Relaxed structures: Pb(111) on SiO2(0001) (quartz structure)

The metal film is strained to fit the substrate, and the learned potential PET-MAD placed it. DFT then relaxed the substrate's upper half and the film's two nearest planes, with the rest of the film rigid.

The strained film alone (28 Pb atoms), relaxed in r2SCAN+rVV10:
28
Lattice="-4.8728 8.4399 0 -9.7456 0 0 0 0 36.4697" pbc="T T F"
Pb -8.518 4.202 22.647
Pb -5.054 5.392 22.639
Pb -7.851 7.849 22.649
Pb -9.186 0.563 22.668
Pb -5.762 1.788 22.657
Pb -2.279 3.019 22.684
Pb -11.307 6.662 22.663
Pb -3.661 1.394 25.238
Pb -9.908 2.603 25.221
Pb -6.442 3.809 25.235
Pb -2.968 5.023 25.231
Pb -9.22 6.222 25.226
Pb -5.748 7.416 25.219
Pb -7.133 0.191 25.254
Pb -1.567 0.994 27.994
Pb -7.832 2.2 27.994
Pb -4.351 3.405 27.994
Pb -10.616 4.611 27.994
Pb -7.136 5.817 27.994
Pb -13.401 7.022 27.994
Pb -9.92 8.228 27.994
Pb -9.224 0.592 30.854
Pb -5.744 1.798 30.854
Pb -2.263 3.003 30.854
Pb -8.528 4.209 30.854
Pb -5.047 5.415 30.854
Pb -11.312 6.62 30.854
Pb -7.832 7.826 30.854

The substrate's slab alone (72 O and 36 Si atoms), relaxed in r2SCAN+rVV10:
108
Lattice="-4.8728 8.4399 0 -9.7456 0 0 0 0 36.4697" pbc="T T F"
O -9.951 3.939 5.5
O -5.078 3.939 5.5
O -12.387 8.159 5.5
O -7.515 8.159 5.5
O -7.899 2.287 5.584
O -3.026 2.287 5.584
O -10.335 6.507 5.584
O -5.462 6.507 5.584
O -9.962 0.677 5.731
O -5.089 0.677 5.731
O -12.398 4.896 5.731
O -7.525 4.896 5.731
Si -8.489 3.673 6.125
Si -3.616 3.673 6.125
Si -10.925 7.893 6.125
Si -6.052 7.893 6.125
Si -8.427 0.877 6.151
Si -3.554 0.877 6.151
Si -10.864 5.097 6.151
Si -5.991 5.097 6.151
O -8.633 3.557 7.739
O -3.76 3.557 7.739
O -11.069 7.777 7.739
O -6.196 7.777 7.739
O -8.295 0.825 7.778
O -3.422 0.825 7.778
O -10.732 5.045 7.778
O -5.859 5.045 7.778
Si -9.812 4.088 8.711
Si -4.939 4.088 8.711
Si -12.248 8.308 8.711
Si -7.375 8.308 8.711
O -10.775 2.926 9.27
O -5.902 2.926 9.27
O -13.211 7.146 9.27
O -8.338 7.146 9.27
O -6.67 0.557 9.984
O -1.797 0.557 9.984
O -9.106 4.777 9.984
O -4.233 4.777 9.984
Si -6.011 1.922 10.525
Si -1.138 1.922 10.525
Si -8.447 6.142 10.525
Si -3.575 6.142 10.525
O -9.405 1.703 11.128
O -4.532 1.703 11.128
O -11.841 5.923 11.128
O -6.968 5.923 11.128
O -6.96 2.487 11.708
O -2.087 2.487 11.708
O -9.397 6.707 11.708
O -4.524 6.707 11.708
Si -8.44 2.261 12.306
Si -3.567 2.261 12.306
Si -10.877 6.481 12.306
Si -6.004 6.481 12.306
O -8.932 3.669 12.927
O -4.059 3.669 12.927
O -11.368 7.889 12.927
O -6.495 7.889 12.927
O -8.433 1.137 13.473
O -3.561 1.137 13.473
O -10.87 5.357 13.473
O -5.997 5.357 13.473
Si -9.93 4.202 14.089
Si -5.057 4.202 14.089
Si -12.366 8.422 14.089
Si -7.493 8.422 14.089
O -10.777 2.94 14.623
O -5.905 2.94 14.623
O -13.214 7.16 14.623
O -8.341 7.16 14.623
O -6.703 0.588 15.357
O -1.831 0.588 15.357
O -9.14 4.808 15.357
O -4.267 4.808 15.357
Si -6.163 2.003 15.905
Si -1.29 2.003 15.905
Si -8.599 6.223 15.905
Si -3.727 6.223 15.905
O -9.75 1.682 16.839
O -4.877 1.682 16.839
O -12.186 5.902 16.839
O -7.313 5.902 16.839
O -7.207 2.772 16.874
O -2.334 2.772 16.874
O -9.643 6.992 16.874
O -4.77 6.992 16.874
Si -9.64 1.601 18.465
Si -4.767 1.601 18.465
Si -7.186 2.949 18.487
Si -2.313 2.949 18.487
Si -12.076 5.821 18.465
Si -7.204 5.821 18.465
Si -9.623 7.169 18.487
Si -4.75 7.169 18.487
O -9.046 0.174 18.891
O -4.173 0.174 18.891
O -11.483 4.394 18.891
O -6.61 4.394 18.891
O -8.683 2.767 19.026
O -3.81 2.767 19.026
O -11.119 6.987 19.026
O -6.247 6.987 19.026
O -6.226 1.814 19.114
O -1.354 1.814 19.114
O -8.663 6.034 19.114
O -3.79 6.034 19.114

The strained film alone (28 Pb atoms), relaxed in r2SCAN+rVV10:
28
Lattice="-4.8728 8.4399 0 -9.7456 0 0 0 0 36.4697" pbc="T T F"
Pb -9.234 0.584 21.72
Pb -5.753 1.79 21.72
Pb -2.273 2.996 21.72
Pb -8.538 4.202 21.72
Pb -5.057 5.407 21.72
Pb -11.322 6.613 21.72
Pb -7.842 7.819 21.72
Pb -7.145 0.182 24.287
Pb -3.665 1.388 24.287
Pb -9.93 2.594 24.287
Pb -6.449 3.799 24.287
Pb -2.969 5.005 24.287
Pb -9.234 6.211 24.287
Pb -5.753 7.416 24.287
Pb -1.576 0.988 27.082
Pb -7.841 2.193 27.082
Pb -4.36 3.399 27.082
Pb -10.625 4.605 27.082
Pb -7.145 5.81 27.082
Pb -13.41 7.016 27.082
Pb -9.929 8.222 27.082
Pb -9.233 0.586 29.942
Pb -5.753 1.791 29.942
Pb -2.272 2.997 29.942
Pb -8.537 4.203 29.942
Pb -5.057 5.408 29.942
Pb -11.322 6.614 29.942
Pb -7.841 7.82 29.942
